Relaxed structures from a DFT study of PhSH adsorbed on dried amorphous SiO2, with strained, exposed Si and 1.4 free OH per nm²

They can include metastable forms and reference structures, such as a clean host or a free molecule. Learned potentials proposed many of the starting structures, and made any amorphous part.

A slab (C6H14O58SSi29), relaxed in r2SCAN+rVV10 with the first 34 atoms held:
108
Lattice="12.0481 0 0 -0.1842 12.0409 0 0 0 31" pbc="T T F"
H 6.495 8.504 5
H 1.397 2.37 5.221
H 5.891 4.253 5.189
H 11.44 11.547 5.236
O 0.269 11.591 5.618
O 0.771 2.226 5.933
O 8.161 3.645 6.092
H 10.633 4.226 6.212
Si 6.606 3.958 6.436
Si 6.571 8.685 6.449
Si 0.771 0.764 6.654
O 7.192 10.182 6.744
H 2.94 4.14 6.884
Si 9.444 3.98 7.027
O 5.941 2.668 7.147
O 7.549 7.546 7.092
O 5.076 8.57 7.086
O 2.237 0.405 7.21
O 6.488 5.182 7.481
O 9.145 0.083 7.704
O 11.695 0.874 7.784
O 9.067 5.368 7.81
O 3.884 10.753 7.875
O 9.703 2.679 7.951
Si 7.654 6.183 7.968
Si 7.948 10.878 8
Si 3.326 0.06 8.346
Si 10.2 1.178 8.301
Si 4.285 9.267 8.312
O 8.806 9.659 8.647
O 2.967 8.441 8.835
O 6.863 11.426 9.101
O 5.329 9.28 9.562
O 2.308 11.819 9.685
Si 2.995 4.281 8.365
O 3.075 5.875 8.534
Si 5.358 2.495 8.632
O 4.487 1.139 8.657
O 4.357 3.69 9.016
O 1.767 3.621 9.221
O 7.373 6.421 9.543
O 6.667 2.606 9.569
Si 2.871 7.038 9.608
O 10.41 1.044 9.88
Si 9.159 9.513 10.245
O 1.421 6.792 10.293
O 10.638 10.069 10.555
O 9.196 3.194 10.694
O 4.11 7.12 10.665
Si 7.109 11.61 10.689
Si 7.716 2.531 10.775
Si 1.37 3.291 10.774
O 9.024 7.992 10.773
O 11.82 3.083 10.88
O 8.076 0.957 10.972
Si 10.475 2.202 11.011
Si 7.732 7.031 10.993
Si 5.048 8.427 10.954
O 8.06 10.373 11.08
Si 2.036 0.281 11.161
O 2.117 1.917 11.254
O 0.322 11.884 11.45
O 6.466 7.911 11.525
O 1.756 4.602 11.693
O 5.834 11.8 11.679
Si 1.196 6.144 11.766
Si 11.351 10.689 11.878
O 4.289 9.369 12.018
O 7.012 3.102 12.087
O 8.046 5.913 12.113
O 11.713 6.12 12.319
O 2.82 11.629 12.273
O 10.38 1.462 12.425
O 0.28 9.518 12.453
O 1.938 7.255 12.723
O 10.19 11.146 12.93
Si 3.604 10.42 13.035
Si 6.283 0.033 13.304
Si 9.395 0.467 13.365
Si 1.193 8.559 13.385
O 7.703 11.675 13.482
Si 7.387 2.731 13.625
Si 8.19 5.727 13.731
O 6.176 1.581 13.889
Si 11.357 6.371 13.908
O 2.45 9.546 13.875
O 4.843 11.146 13.891
O 8.714 1.912 14.003
O 9.753 6.13 14.084
O 7.673 4.241 14.229
H 0.552 11.877 14.245
H 7.205 7.657 14.274
O 0.022 7.821 14.322
H 2.785 1.204 14.383
O 7.213 6.735 14.54
C 0.765 0.705 14.889
H 11.835 4.4 14.863
O 0.09 5.312 14.858
C 1.918 1.475 14.972
H 10.536 10.962 15.4
S 10.18 0.14 15.585
C 11.703 1.069 15.645
C 1.957 2.592 15.8
H 2.855 3.193 15.851
C 11.729 2.181 16.481
C 0.844 2.939 16.556
H 10.858 2.443 17.069
H 0.873 3.811 17.197

A slab (C6H14O58SSi29), relaxed in r2SCAN+rVV10 with the first 34 atoms held:
108
Lattice="12.0481 0 0 -0.1842 12.0409 0 0 0 31" pbc="T T F"
H 6.495 8.504 5
H 1.397 2.37 5.221
H 5.891 4.253 5.189
H 11.44 11.547 5.236
O 0.269 11.591 5.618
O 0.771 2.226 5.933
O 8.161 3.645 6.092
H 10.633 4.226 6.212
Si 6.606 3.958 6.436
Si 6.571 8.685 6.449
Si 0.771 0.764 6.654
O 7.192 10.182 6.744
H 2.94 4.14 6.884
Si 9.444 3.98 7.027
O 5.941 2.668 7.147
O 7.549 7.546 7.092
O 5.076 8.57 7.086
O 2.237 0.405 7.21
O 6.488 5.182 7.481
O 9.145 0.083 7.704
O 11.695 0.874 7.784
O 9.067 5.368 7.81
O 3.884 10.753 7.875
O 9.703 2.679 7.951
Si 7.654 6.183 7.968
Si 7.948 10.878 8
Si 3.326 0.06 8.346
Si 10.2 1.178 8.301
Si 4.285 9.267 8.312
O 8.806 9.659 8.647
O 2.967 8.441 8.835
O 6.863 11.426 9.101
O 5.329 9.28 9.562
O 2.308 11.819 9.685
Si 2.989 4.283 8.364
O 3.071 5.877 8.535
Si 5.353 2.497 8.63
O 4.488 1.139 8.656
O 4.35 3.69 9.015
O 1.758 3.625 9.219
O 7.382 6.418 9.545
O 6.662 2.618 9.566
Si 2.87 7.039 9.611
O 10.413 1.046 9.879
Si 9.167 9.523 10.248
O 1.423 6.784 10.302
O 10.639 10.085 10.575
O 9.194 3.202 10.684
O 4.112 7.121 10.665
Si 7.111 11.614 10.688
Si 7.713 2.539 10.768
Si 1.373 3.286 10.771
O 9.032 7.999 10.771
O 11.822 3.083 10.893
O 8.071 0.966 10.961
Si 10.47 2.208 11.002
Si 7.743 7.035 10.993
Si 5.054 8.426 10.955
O 8.065 10.381 11.082
Si 2.044 0.277 11.167
O 2.124 1.916 11.245
O 6.473 7.909 11.52
O 0.331 11.887 11.472
O 1.77 4.592 11.698
O 5.84 11.802 11.682
Si 1.21 6.136 11.778
Si 11.362 10.691 11.905
O 4.307 9.367 12.024
O 7.01 3.11 12.081
O 8.064 5.923 12.119
O 2.842 11.622 12.258
O 10.356 1.466 12.413
O 11.738 6.091 12.358
O 0.288 9.503 12.452
O 1.953 7.248 12.728
Si 3.614 10.42 13.035
O 10.203 11.152 12.958
Si 6.288 0.035 13.304
Si 9.401 0.47 13.375
Si 1.207 8.556 13.388
O 7.709 11.685 13.492
Si 7.379 2.74 13.618
Si 8.199 5.734 13.736
O 6.171 1.587 13.887
Si 11.371 6.364 13.94
O 2.47 9.533 13.873
O 4.855 11.144 13.898
O 8.704 1.922 14.008
H 1.936 3.176 14.139
O 9.765 6.119 14.103
O 7.667 4.249 14.225
H 11.607 2.496 14.287
O 0.05 7.81 14.333
H 7.297 7.681 14.357
O 7.229 6.744 14.55
C 1.674 2.233 14.603
C 0.338 1.871 14.705
O 0.075 5.3 14.916
H 3.709 1.657 14.981
C 2.666 1.382 15.083
H 11.636 4.514 15.168
C 0.009 0.66 15.31
S 10.352 0.164 15.504
C 2.324 0.172 15.671
C 0.804 11.842 15.791
H 2.912 11.547 16.035
H 9.897 1.286 16.093
H 0.53 10.901 16.253

A slab (C6H14O58SSi29), relaxed in r2SCAN+rVV10 with the first 34 atoms held:
108
Lattice="12.0481 0 0 -0.1842 12.0409 0 0 0 31" pbc="T T F"
H 6.495 8.504 5
H 1.397 2.37 5.221
H 5.891 4.253 5.189
H 11.44 11.547 5.236
O 0.269 11.591 5.618
O 0.771 2.226 5.933
O 8.161 3.645 6.092
H 10.633 4.226 6.212
Si 6.606 3.958 6.436
Si 6.571 8.685 6.449
Si 0.771 0.764 6.654
O 7.192 10.182 6.744
H 2.94 4.14 6.884
Si 9.444 3.98 7.027
O 5.941 2.668 7.147
O 7.549 7.546 7.092
O 5.076 8.57 7.086
O 2.237 0.405 7.21
O 6.488 5.182 7.481
O 9.145 0.083 7.704
O 11.695 0.874 7.784
O 9.067 5.368 7.81
O 3.884 10.753 7.875
O 9.703 2.679 7.951
Si 7.654 6.183 7.968
Si 7.948 10.878 8
Si 3.326 0.06 8.346
Si 10.2 1.178 8.301
Si 4.285 9.267 8.312
O 8.806 9.659 8.647
O 2.967 8.441 8.835
O 6.863 11.426 9.101
O 5.329 9.28 9.562
O 2.308 11.819 9.685
Si 2.972 4.292 8.352
O 3.062 5.883 8.529
Si 5.338 2.507 8.634
O 4.484 1.141 8.652
O 4.326 3.695 9.008
O 1.732 3.631 9.186
O 7.398 6.398 9.557
Si 2.857 7.043 9.604
O 6.58 2.647 9.657
O 10.461 1.076 9.869
O 1.398 6.82 10.272
Si 9.106 9.52 10.279
O 9.159 3.245 10.544
Si 1.353 3.326 10.746
O 4.091 7.122 10.669
O 10.52 10.163 10.732
Si 7.071 11.62 10.683
Si 7.726 2.515 10.766
O 9.01 7.99 10.788
O 8.113 0.937 10.854
Si 10.447 2.298 10.92
O 11.797 3.164 10.87
Si 7.739 6.997 11.027
Si 5.051 8.419 10.951
O 7.948 10.331 11.083
Si 2.021 0.295 11.155
O 2.076 1.935 11.21
O 6.444 7.853 11.523
O 0.312 11.906 11.496
O 1.768 4.638 11.641
O 5.797 11.918 11.652
Si 1.203 6.177 11.753
O 4.311 9.382 12.014
Si 11.334 10.754 12.014
O 7.209 2.96 12.203
O 8.055 5.886 12.163
O 10.216 1.593 12.334
O 11.744 6.129 12.338
O 2.83 11.654 12.251
H 4.312 3.058 12.364
O 0.223 9.552 12.561
O 1.952 7.312 12.681
H 4.849 5.397 12.907
Si 3.61 10.445 13.016
Si 9.339 0.522 13.235
O 10.269 11.334 13.151
Si 6.277 0.064 13.287
C 4.02 3.462 13.327
O 7.71 11.706 13.313
Si 1.199 8.577 13.421
C 4.329 4.778 13.631
Si 7.532 2.646 13.768
Si 8.274 5.699 13.789
Si 11.429 6.336 13.947
O 2.469 9.571 13.858
O 4.854 11.168 13.864
O 6.279 1.549 14.009
H 3.128 1.631 14.004
O 9.837 6.071 14.106
H 4.152 7.495 14.065
O 8.83 1.749 14.248
C 3.35 2.663 14.246
O 7.823 4.171 14.289
O 0.096 7.778 14.367
O 7.452 6.789 14.626
H 6.503 6.728 14.832
H 11.886 4.365 14.902
O 0.185 5.258 14.852
C 3.935 5.308 14.86
S 4.299 6.986 15.3
C 2.986 3.188 15.478
C 3.266 4.514 15.787
H 2.468 2.571 16.202
H 2.944 4.939 16.729
